Relaxed structures from a DFT study of these cases:
- a Si dangling bond (backed by two N and one O) with added O near the interface of SiO2 on Si3N4
- a Si dangling bond (backed by two N and one O) near the interface of SiO2 on Si3N4

They can include metastable forms and reference structures, such as a clean host or a free molecule. Learned potentials proposed many of the starting structures, and made any amorphous part.

A periodic cell (H10N81O76Si97, net moment 1 μB), relaxed in r2SCAN:
264
Lattice="11.3 0 0 0 11.3 0 0.0291 0.0511 25.4063" pbc="T T T"
O 6.275 10.157 0.17
Si 6.817 8.626 0.267
Si 3.159 9.754 0.328
N 1.757 6.472 0.357
N 10.677 7.834 0.429
O 10.41 10.551 0.359
O 8.918 5.871 0.473
Si 9.588 2.261 0.843
N 4.14 8.4 0.833
O 4.868 5.975 0.886
N 1.617 9.272 0.879
Si 1.073 2.033 1.017
O 11.019 2.993 1.059
N 3.727 11.165 1.106
Si 5.992 4.852 1.197
Si 3.398 3.818 1.31
Si 5.461 10.927 1.301
N 8.242 3.108 1.358
Si 9.966 6.614 1.447
N 6.202 1.064 1.64
O 2.499 2.505 1.606
N 4.996 3.531 1.78
N 9.204 0.869 1.907
N 6.584 7.975 1.858
Si 10.56 11.109 1.903
N 11.161 5.512 2.027
Si 1.48 6.129 1.975
Si 7.704 1.602 2.129
N 0.624 0.874 2.183
N 2.643 4.935 2.341
Si 4.984 8.43 2.396
N 7.021 5.3 2.516
Si 1.257 9.186 2.582
Si 5.447 2.172 2.757
N 5.16 10.07 2.82
Si 7.963 3.909 2.86
N 9.112 7.117 2.936
N 10.938 9.762 2.88
Si 3.706 11.026 2.898
Si 7.355 6.948 2.992
H 10.226 9.047 2.991
N 1.441 7.539 3.087
N 6.998 2.558 3.463
Si 10.94 4.602 3.468
H 3.591 6.892 3.5
N 2.337 10.179 3.516
N 4.242 1.268 3.648
N 4.371 7.495 3.714
Si 0.673 1.681 3.82
N 0.841 3.412 3.761
N 9.446 3.843 3.762
Si 2.341 4.236 3.868
H 9.689 1.84 4.105
N 10.438 1.264 4.456
Si 9.629 6.71 4.566
N 6.801 7.4 4.621
N 2.393 5.668 4.741
N 11.132 5.982 4.661
Si 1.31 6.913 4.737
N 1.912 1.129 4.912
N 3.394 3.517 5.012
Si 3.474 1.854 5.124
N 8.404 5.546 5.148
Si 1.857 10.701 5.107
H 7.393 2.449 5.233
Si 5.214 7.212 5.182
Si 9.006 4.013 5.486
N 0.296 10.387 5.689
Si 10.259 0.295 5.793
N 9.25 7.763 5.884
N 8.055 2.688 5.984
Si 3.281 4.984 5.973
N 4.842 5.66 6.034
Si 7.761 6.842 5.955
N 1.818 7.693 6.227
N 3.047 10.131 6.239
N 8.898 10.666 6.288
H 10.833 4.989 6.396
H 5.536 10.667 6.4
N 5.034 8.272 6.58
N 4.15 1.517 6.686
N 10.152 4.293 6.681
Si 3.322 8.514 6.812
Si 9.275 9.072 6.922
Si 4.266 11.113 6.962
N 10.717 0.843 7.324
N 2.248 5.16 7.382
Si 5.768 5.26 7.447
N 6.976 6.546 7.427
Si 0.337 10.628 7.394
Si 7.451 2.475 7.57
N 6.044 3.531 7.653
Si 1.795 6.782 7.755
N 7.673 9.152 7.769
Si 7.963 10.888 7.76
N 6.777 0.856 7.922
Si 6.302 8.13 7.874
N 10.74 9.279 7.979
Si 4.655 2.534 8.082
N 1.614 0.195 8.16
N 0.564 3.144 8.293
Si 10.231 3.783 8.271
N 3.135 7.677 8.338
Si 0.512 1.481 8.427
N 8.905 2.705 8.536
Si 1.937 4.05 8.64
N 4.204 10.824 8.693
N 3.245 3.07 8.873
N 4.871 5.527 8.861
N 0.558 6.939 8.965
Si 5.647 0.354 9.238
N 8.86 11.165 9.2
Si 0.226 8.597 9.325
Si 2.587 10.954 9.442
Si 4.271 7.004 9.451
N 5.588 8.136 9.478
Si 9.388 1.458 9.62
N 10.204 4.838 9.622
H 5.24 4.968 9.623
N 5.085 1.845 9.703
N 1.687 9.536 9.885
N 11.075 1.256 9.996
N 1.694 4.814 10.179
H 9.344 4.843 10.15
Si 0.231 5.723 10.228
N 6.449 10.635 10.306
Si 3.56 2.288 10.409
N 2.41 0.984 10.679
Si 8.035 11.163 10.687
N 10.899 8.681 10.918
Si 5.843 9.129 10.852
N 8.422 1.561 11.019
N 3.846 6.489 11.044
H 8.791 7.047 11.07
Si 0.651 0.848 11.394
Si 2.918 5.015 11.359
Si 1.176 9.202 11.488
N 3.711 3.489 11.676
Si 9.972 7.536 11.794
N 11.157 6.239 11.864
O 7.016 8.712 11.935
N 4.442 9.182 11.918
N 8.7 10.713 12.227
Si 3.761 7.633 12.327
N 0.963 10.667 12.303
N 2.032 7.994 12.413
Si 9.089 1.121 12.513
N 10.771 1.556 12.628
O 2.224 5.392 12.795
O 5.697 4.757 12.874
Si 1.149 6.598 12.953
Si 7.428 9.909 13
N 6.091 11.047 13.04
Si 4.628 3.541 13.172
N 9.635 8.168 13.348
Si 4.596 10.252 13.32
O 5.512 2.25 13.501
H 10.192 8.999 13.524
O 3.264 11.163 13.555
O 8.1 1.566 13.743
N 4.684 7.038 13.742
Si 1.706 10.743 13.833
Si 6.049 5.959 13.901
O 7.496 6.751 13.925
Si 6.539 1.124 13.96
O 1.355 2.919 13.993
Si 0.144 1.864 14.145
O 3.715 3.725 14.532
O 0.842 6.876 14.534
Si 8.438 7.955 14.549
O 0.852 0.5 14.685
O 1.588 9.4 14.688
N 7.572 9.44 14.652
N 4.84 9.531 14.889
Si 4.545 7.896 15.239
O 10.413 2.361 15.275
Si 2.339 3.252 15.251
O 6.205 5.137 15.307
O 6.371 0.53 15.477
Si 1.573 7.998 15.47
Si 6.278 10.183 15.614
O 3.086 7.573 15.835
O 9.144 7.806 15.994
O 1.588 4.412 16.128
O 2.463 1.893 16.182
O 5.68 7.385 16.311
O 10.517 5.744 16.685
Si 6.372 5.95 16.695
Si 10.391 2.125 16.88
O 0.877 8.23 16.901
Si 0.404 4.768 17.192
Si 9.359 6.749 17.196
O 6.151 9.926 17.209
Si 1.743 0.914 17.315
O 0.133 0.973 17.284
O 8.893 1.742 17.271
O 7.88 6.063 17.291
O 2.013 10.594 17.397
O 10.919 3.436 17.65
O 5.525 5.141 17.77
Si 1.302 9.285 18.076
O 4.714 2.788 18.354
O 1.101 5.447 18.475
O 6.961 0.615 18.632
Si 8.02 1.803 18.618
O 9.804 7.399 18.631
Si 5.889 10.733 18.59
O 2.322 1.558 18.682
O 7.278 3.237 18.66
O 4.463 0.168 18.797
Si 5.813 3.909 18.757
O 11.175 9.648 18.772
Si 3.87 1.64 19.123
O 2.321 8.567 19.14
Si 10.052 8.746 19.532
O 8.586 9.4 19.72
O 6.045 9.69 19.827
O 8.99 1.528 19.873
Si 1.008 5.213 20.071
O 5.7 4.575 20.214
O 4.028 6.695 20.217
O 1.882 3.906 20.422
Si 2.712 7.637 20.422
O 10.781 4.874 20.595
O 3.903 2.135 20.663
O 1.506 6.595 20.745
Si 7.357 9.627 20.773
Si 4.838 5.594 21.116
O 10.624 8.651 21.061
Si 8.834 0.809 21.31
Si 3.029 3.284 21.393
O 7.575 11.094 21.432
O 10.167 11.251 21.613
O 2.978 8.561 21.733
O 3.855 4.578 21.924
O 7.244 8.522 21.945
O 5.796 6.359 22.131
Si 10.816 9.872 22.143
O 8.596 2.015 22.347
O 1.083 10.238 22.363
O 2.361 2.514 22.617
O 11.05 2.844 22.866
Si 6.793 7.315 22.944
Si 2.189 9.227 22.972
Si 9.543 2.719 23.424
O 8.081 6.454 23.414
O 10.112 9.39 23.512
Si 1.186 3.034 23.567
O 1.361 4.684 23.721
O 1.29 8.137 23.787
O 9.023 4.159 23.873
O 3.631 6.554 24.017
O 3.182 9.878 24.086
N 6.054 7.783 24.424
Si 8.194 5.326 24.579
Si 2.481 5.512 24.569
O 9.537 1.774 24.735
O 1.309 2.003 24.825
O 6.756 4.807 25.137
Si 9.905 9.232 25.101
O 3.298 4.243 25.167
Si 4.634 7.181 25.165
Si 1.035 7.985 25.379
O 8.387 8.845 25.351

A periodic cell (H10N81O76Si97, net moment 1 μB), relaxed in r2SCAN:
264
Lattice="11.3 0 0 0 11.3 0 0.0291 0.0511 25.4063" pbc="T T T"
Si 6.865 8.639 0.249
O 6.336 10.188 0.183
N 1.777 6.468 0.322
Si 3.2 9.734 0.299
O 10.484 10.598 0.303
O 8.983 5.908 0.37
N 10.706 7.868 0.42
Si 9.633 2.352 0.747
O 11.105 2.95 0.718
O 5.002 5.935 0.77
N 4.189 8.381 0.807
N 1.662 9.27 0.861
Si 1.18 1.993 1.001
Si 7.814 1.377 1.118
Si 6.136 4.806 1.057
N 3.761 11.153 1.084
Si 3.476 3.848 1.29
Si 5.479 10.91 1.319
N 8.225 3.114 1.365
Si 9.998 6.62 1.411
N 6.277 1.054 1.634
O 2.549 2.559 1.639
N 5.089 3.502 1.642
N 6.622 7.982 1.835
N 9.282 0.931 1.944
Si 1.514 6.129 1.947
Si 10.596 11.154 1.855
N 11.191 5.493 1.986
N 0.653 0.925 2.19
N 2.723 4.974 2.317
N 7.099 5.296 2.425
Si 5.019 8.418 2.379
Si 1.278 9.194 2.56
Si 5.521 2.199 2.71
N 10.968 9.795 2.831
N 5.178 10.061 2.818
Si 7.979 3.866 2.857
N 9.144 7.108 2.905
H 10.246 9.091 2.948
Si 3.722 11.03 2.885
Si 7.388 6.933 2.958
N 1.457 7.543 3.058
Si 10.957 4.612 3.45
H 3.63 6.868 3.468
N 2.355 10.189 3.497
N 4.299 1.275 3.593
N 6.733 2.95 3.667
N 0.875 3.437 3.713
N 9.471 3.837 3.728
N 4.397 7.485 3.689
H 9.703 1.415 3.778
Si 0.69 1.712 3.824
Si 2.38 4.25 3.831
N 10.456 1.308 4.459
Si 9.65 6.706 4.546
N 11.158 5.989 4.633
N 6.825 7.366 4.59
N 2.417 5.674 4.719
Si 1.335 6.919 4.713
N 1.952 1.145 4.89
N 3.421 3.525 4.978
Si 3.525 1.864 5.088
N 8.447 5.53 5.139
Si 1.879 10.716 5.092
Si 5.239 7.201 5.163
H 7.293 2.602 5.287
Si 9.043 3.98 5.453
N 0.325 10.385 5.674
Si 10.282 0.303 5.771
Si 7.786 6.823 5.935
N 9.262 7.767 5.856
N 8.054 2.693 5.977
Si 3.3 4.983 5.952
N 4.861 5.659 6.024
N 1.845 7.697 6.204
N 3.076 10.14 6.217
H 10.907 4.921 6.343
N 8.92 10.674 6.271
H 5.557 10.674 6.403
N 10.211 4.244 6.633
N 5.06 8.272 6.553
N 4.175 1.531 6.669
Si 3.348 8.52 6.788
Si 9.29 9.076 6.897
Si 4.285 11.126 6.955
N 10.746 0.85 7.299
N 2.269 5.162 7.364
Si 5.786 5.262 7.438
N 6.996 6.547 7.409
Si 0.357 10.628 7.375
Si 7.473 2.483 7.567
N 6.063 3.537 7.657
Si 1.819 6.788 7.735
N 7.691 9.158 7.749
Si 7.982 10.894 7.747
N 6.796 0.863 7.923
Si 6.324 8.133 7.857
N 10.754 9.282 7.958
N 1.634 0.193 8.146
Si 4.675 2.541 8.084
Si 10.262 3.78 8.239
N 0.595 3.144 8.286
N 3.159 7.685 8.318
Si 0.536 1.481 8.41
N 8.933 2.707 8.516
Si 1.961 4.058 8.632
N 4.219 10.835 8.685
N 3.269 3.081 8.881
N 4.89 5.537 8.853
N 0.58 6.947 8.943
Si 5.664 0.362 9.236
N 8.879 11.164 9.191
Si 0.236 8.601 9.305
Si 4.287 7.013 9.442
Si 2.6 10.955 9.435
N 5.608 8.144 9.467
Si 9.407 1.46 9.601
N 10.221 4.853 9.579
H 5.259 4.977 9.614
N 5.098 1.85 9.71
N 1.696 9.538 9.875
N 11.091 1.256 9.974
H 9.364 4.834 10.112
N 1.708 4.827 10.165
Si 0.243 5.734 10.203
N 6.467 10.641 10.302
Si 3.571 2.29 10.419
N 2.418 0.984 10.671
Si 8.053 11.173 10.68
Si 5.859 9.136 10.847
N 10.899 8.684 10.896
N 8.436 1.575 10.994
N 3.855 6.496 11.038
H 8.789 7.047 11.046
Si 0.653 0.857 11.379
Si 2.923 5.019 11.355
Si 1.17 9.209 11.473
N 3.673 3.475 11.713
N 11.16 6.246 11.84
Si 9.968 7.538 11.772
O 7.032 8.737 11.937
N 4.456 9.183 11.914
N 8.704 10.747 12.237
Si 3.757 7.642 12.32
N 0.946 10.674 12.286
N 2.028 8.009 12.409
Si 9.082 1.162 12.502
N 10.783 1.595 12.603
O 2.225 5.408 12.785
O 5.614 4.747 12.927
Si 1.144 6.606 12.94
Si 7.429 9.938 13.006
N 6.084 11.07 13.038
Si 4.536 3.543 13.255
N 9.619 8.163 13.328
Si 4.603 10.255 13.319
H 10.185 8.985 13.519
O 3.257 11.142 13.534
O 5.419 2.252 13.601
O 8.05 1.626 13.695
N 4.657 7.057 13.753
Si 1.696 10.75 13.812
Si 6.013 5.969 13.913
O 7.464 6.756 13.901
Si 6.51 1.147 13.969
Si 0.12 1.895 14.138
O 1.216 3.074 14.174
O 0.83 6.873 14.522
Si 8.418 7.949 14.527
O 0.902 0.563 14.639
O 3.613 3.756 14.62
O 1.521 9.423 14.687
N 7.567 9.446 14.654
N 4.841 9.553 14.902
O 10.275 2.222 15.21
Si 4.516 7.923 15.246
O 6.194 5.165 15.323
Si 2.256 3.293 15.413
O 6.386 0.532 15.483
Si 1.528 8.013 15.462
Si 6.283 10.19 15.638
O 3.049 7.62 15.837
O 9.125 7.78 15.97
O 2.437 1.872 16.234
O 5.638 7.41 16.328
O 1.524 4.357 16.453
Si 6.336 5.979 16.711
Si 10.248 2.007 16.806
O 10.502 5.789 16.816
O 0.813 8.232 16.886
O 8.753 1.558 17.149
Si 9.309 6.794 17.234
O 6.163 9.952 17.248
O 0.09 0.97 17.264
O 7.831 6.105 17.33
Si 1.697 0.899 17.362
Si 0.213 4.671 17.405
O 1.972 10.575 17.471
O 10.587 3.369 17.576
O 5.475 5.148 17.756
Si 1.217 9.258 18.092
O 4.694 2.799 18.345
Si 7.979 1.791 18.539
O 7.286 3.258 18.589
Si 5.838 10.772 18.615
O 4.381 0.164 18.743
O 6.836 0.708 18.699
O 2.269 1.579 18.723
Si 5.809 3.916 18.732
O 9.677 7.51 18.657
O 11.092 9.716 18.723
O 0.59 5.136 18.894
Si 3.839 1.651 19.108
O 2.093 8.407 19.19
Si 9.983 8.854 19.536
O 9.06 1.485 19.693
O 8.562 9.583 19.765
O 6.033 9.845 19.936
O 5.736 4.616 20.182
O 3.844 6.572 20.205
Si 0.748 4.983 20.495
Si 2.511 7.479 20.474
O 3.952 2.128 20.648
O 1.858 3.82 20.682
O 1.326 6.448 20.94
Si 7.375 9.853 20.851
O 10.615 8.752 21.041
Si 4.841 5.618 21.083
Si 8.968 1.002 21.237
O 10.681 4.54 21.304
Si 3.143 3.251 21.48
O 7.664 11.336 21.487
O 10.238 0.073 21.605
O 2.888 8.47 21.713
O 8.956 2.435 21.996
O 3.986 4.552 21.968
O 5.796 6.539 21.983
O 7.279 8.719 22.008
Si 10.836 9.966 22.127
O 1.115 10.275 22.364
Si 10.044 3.544 22.463
O 2.648 2.445 22.763
Si 6.815 7.416 22.873
O 11.258 2.647 23.033
Si 2.184 9.213 22.953
O 8.098 6.498 23.274
O 10.123 9.45 23.48
Si 1.409 2.912 23.654
O 9.348 4.327 23.71
O 1.444 4.6 23.716
O 1.268 8.147 23.774
O 3.664 6.565 23.988
O 3.216 9.832 24.055
Si 8.335 5.369 24.426
N 6.105 7.816 24.387
Si 2.523 5.51 24.545
O 1.569 1.828 24.862
O 8.677 1.572 25.047
O 6.917 4.772 24.988
O 3.349 4.251 25.148
Si 4.696 7.179 25.119
Si 9.952 9.273 25.071
O 8.433 8.893 25.345
Si 1.059 7.99 25.366

A periodic cell (H10N81O76Si97, net moment 1 μB), relaxed in HSE06:
264
Lattice="11.3 0 0 0 11.3 0 0.0291 0.0511 25.4063" pbc="T T T"
O 6.305 10.145 0.14
Si 6.862 8.623 0.241
Si 3.213 9.728 0.308
O 10.499 10.549 0.343
O 9.009 5.885 0.364
N 1.794 6.469 0.354
N 10.718 7.853 0.431
Si 9.636 2.269 0.73
O 4.995 5.924 0.794
N 4.194 8.37 0.812
O 11.081 2.965 0.921
N 1.676 9.262 0.881
Si 1.151 2.029 1.044
Si 6.124 4.801 1.088
N 3.774 11.145 1.088
N 8.311 3.115 1.312
Si 3.477 3.835 1.329
Si 5.506 10.912 1.279
Si 10.007 6.608 1.409
N 6.261 1.043 1.615
O 2.548 2.548 1.674
N 5.086 3.517 1.731
N 9.265 0.876 1.817
N 6.624 7.965 1.828
Si 10.628 11.12 1.878
N 11.202 5.508 2.014
Si 1.522 6.133 1.973
Si 7.764 1.609 2.064
N 0.67 0.892 2.201
N 2.713 4.964 2.342
N 7.104 5.286 2.438
Si 5.032 8.421 2.373
Si 1.306 9.191 2.576
Si 5.514 2.158 2.724
Si 8.031 3.904 2.821
N 5.205 10.061 2.797
N 9.146 7.107 2.895
H 10.276 9.057 2.945
N 10.988 9.776 2.865
Si 3.756 11.021 2.882
Si 7.39 6.927 2.952
N 1.472 7.543 3.082
N 7.074 2.545 3.411
Si 10.977 4.621 3.468
H 3.608 6.907 3.468
N 2.382 10.185 3.509
N 4.303 1.267 3.631
N 0.87 3.422 3.742
N 4.399 7.492 3.686
Si 0.705 1.691 3.82
N 9.489 3.848 3.753
Si 2.375 4.236 3.849
H 9.737 1.91 4.127
N 10.456 1.271 4.43
Si 9.648 6.72 4.531
N 11.153 5.998 4.649
N 6.817 7.384 4.576
N 2.405 5.662 4.732
Si 1.338 6.916 4.727
N 1.955 1.138 4.894
N 3.425 3.521 4.994
Si 3.518 1.858 5.102
N 8.426 5.558 5.107
Si 1.888 10.714 5.095
H 7.419 2.458 5.203
Si 5.234 7.206 5.155
Si 9.022 4.029 5.467
N 0.32 10.41 5.668
Si 10.277 0.305 5.771
N 9.256 7.779 5.841
Si 7.776 6.853 5.917
N 8.061 2.712 5.962
Si 3.303 4.985 5.959
N 4.862 5.663 6.014
N 1.853 7.692 6.212
N 3.063 10.138 6.237
N 8.914 10.68 6.269
H 10.823 5.028 6.385
H 5.544 10.664 6.419
N 5.056 8.271 6.55
N 4.17 1.528 6.679
N 10.156 4.322 6.669
Si 3.349 8.519 6.796
Si 9.287 9.083 6.889
Si 4.272 11.126 6.967
N 10.725 0.851 7.307
N 2.28 5.165 7.371
Si 5.787 5.27 7.426
N 6.995 6.554 7.39
Si 0.347 10.637 7.374
Si 7.463 2.487 7.551
N 6.057 3.54 7.645
Si 1.829 6.787 7.741
N 7.686 9.16 7.73
Si 7.973 10.894 7.741
Si 6.319 8.133 7.845
N 6.788 0.868 7.911
N 10.752 9.282 7.945
N 1.623 0.207 8.135
Si 4.671 2.543 8.081
N 0.579 3.157 8.269
Si 10.246 3.795 8.252
N 3.163 7.687 8.324
Si 0.524 1.493 8.405
N 8.922 2.713 8.506
Si 1.953 4.061 8.628
N 4.207 10.841 8.693
N 4.903 5.539 8.845
N 3.261 3.083 8.875
N 0.581 6.947 8.936
Si 5.656 0.368 9.229
N 8.87 11.16 9.18
Si 0.236 8.601 9.293
Si 4.298 7.013 9.436
Si 2.585 10.969 9.425
N 5.615 8.144 9.457
Si 9.403 1.455 9.578
N 10.218 4.856 9.597
H 5.279 4.983 9.603
N 5.088 1.855 9.701
N 1.686 9.546 9.856
N 11.083 1.261 9.963
H 9.374 4.83 10.148
N 1.707 4.83 10.159
Si 0.246 5.74 10.202
N 6.462 10.646 10.289
Si 3.559 2.294 10.409
N 2.402 0.992 10.659
Si 8.046 11.177 10.671
Si 5.868 9.136 10.836
N 10.903 8.678 10.884
N 8.436 1.573 10.973
N 3.864 6.489 11.027
H 8.799 7.036 11.038
Si 2.927 5.02 11.344
Si 0.647 0.854 11.363
Si 1.173 9.208 11.455
N 3.667 3.473 11.704
N 11.17 6.252 11.837
Si 9.973 7.537 11.765
O 7.051 8.743 11.911
N 4.474 9.167 11.904
N 8.705 10.755 12.223
Si 3.766 7.633 12.309
N 0.949 10.672 12.264
N 2.04 8.014 12.39
Si 9.082 1.166 12.483
N 10.786 1.589 12.586
O 2.235 5.418 12.772
O 5.603 4.736 12.928
Si 1.155 6.617 12.928
Si 7.44 9.934 12.992
N 6.091 11.058 13.022
Si 4.527 3.532 13.247
N 9.611 8.166 13.314
Si 4.616 10.236 13.304
H 10.181 8.979 13.516
O 3.269 11.117 13.504
O 5.41 2.238 13.581
O 8.04 1.635 13.662
N 4.659 7.05 13.743
Si 1.708 10.744 13.784
Si 6.509 1.141 13.945
Si 6.012 5.961 13.905
O 7.457 6.753 13.882
Si 0.117 1.882 14.124
O 1.181 3.086 14.19
O 0.841 6.887 14.506
Si 8.412 7.941 14.513
O 0.935 0.57 14.607
O 3.596 3.732 14.604
N 7.57 9.441 14.64
O 1.519 9.427 14.668
N 4.852 9.543 14.886
O 10.254 2.154 15.188
Si 4.522 7.915 15.234
O 6.205 5.161 15.312
Si 2.241 3.293 15.412
Si 1.536 8.025 15.45
O 6.393 0.527 15.457
Si 6.286 10.19 15.621
O 3.054 7.628 15.819
O 9.114 7.762 15.954
O 2.419 1.88 16.24
O 5.636 7.394 16.319
O 1.531 4.371 16.446
Si 6.338 5.966 16.703
Si 10.243 1.989 16.788
O 10.506 5.801 16.826
O 0.83 8.245 16.876
O 8.753 1.551 17.153
Si 9.303 6.794 17.231
O 6.152 9.961 17.232
O 0.09 0.969 17.264
O 7.828 6.102 17.326
Si 1.695 0.901 17.368
Si 0.213 4.669 17.39
O 10.582 3.37 17.513
O 1.969 10.58 17.48
O 5.484 5.117 17.735
Si 1.223 9.257 18.094
O 4.699 2.788 18.378
Si 7.982 1.777 18.543
O 7.29 3.242 18.601
Si 5.839 10.765 18.611
O 6.839 0.695 18.69
O 2.274 1.574 18.725
Si 5.816 3.906 18.734
O 9.663 7.515 18.65
O 11.097 9.696 18.73
O 4.386 0.159 18.761
O 0.593 5.089 18.887
Si 3.837 1.641 19.129
O 2.104 8.41 19.187
Si 9.981 8.846 19.543
O 9.06 1.461 19.693
O 8.562 9.57 19.774
O 6.041 9.834 19.927
O 5.747 4.631 20.168
O 3.844 6.576 20.206
Si 0.739 4.977 20.488
Si 2.51 7.478 20.47
O 3.923 2.111 20.669
O 1.839 3.815 20.719
O 1.319 6.445 20.905
Si 7.373 9.84 20.856
O 10.607 8.748 21.049
Si 4.843 5.617 21.073
Si 8.971 0.987 21.238
O 10.654 4.567 21.282
Si 3.134 3.247 21.5
O 7.666 11.323 21.489
O 10.236 0.059 21.614
O 2.871 8.458 21.72
O 3.994 4.546 21.948
O 8.964 2.431 21.974
O 5.795 6.531 21.977
O 7.269 8.705 22.009
Si 10.832 9.956 22.14
Si 10.038 3.556 22.437
O 1.109 10.258 22.375
O 2.662 2.468 22.808
Si 6.811 7.398 22.875
O 11.288 2.699 22.97
Si 2.18 9.203 22.966
O 8.084 6.473 23.283
O 10.128 9.443 23.497
Si 1.403 2.945 23.665
O 9.321 4.308 23.691
O 1.452 4.622 23.749
O 1.275 8.14 23.798
O 3.671 6.545 24.013
O 3.211 9.825 24.064
Si 8.328 5.348 24.437
N 6.107 7.783 24.391
Si 2.537 5.504 24.585
O 9.438 1.575 24.704
O 1.5 1.895 24.895
O 6.919 4.757 25.029
Si 4.703 7.165 25.136
Si 9.952 9.249 25.084
O 3.352 4.239 25.188
Si 1.073 7.986 25.387
O 8.436 8.865 25.354
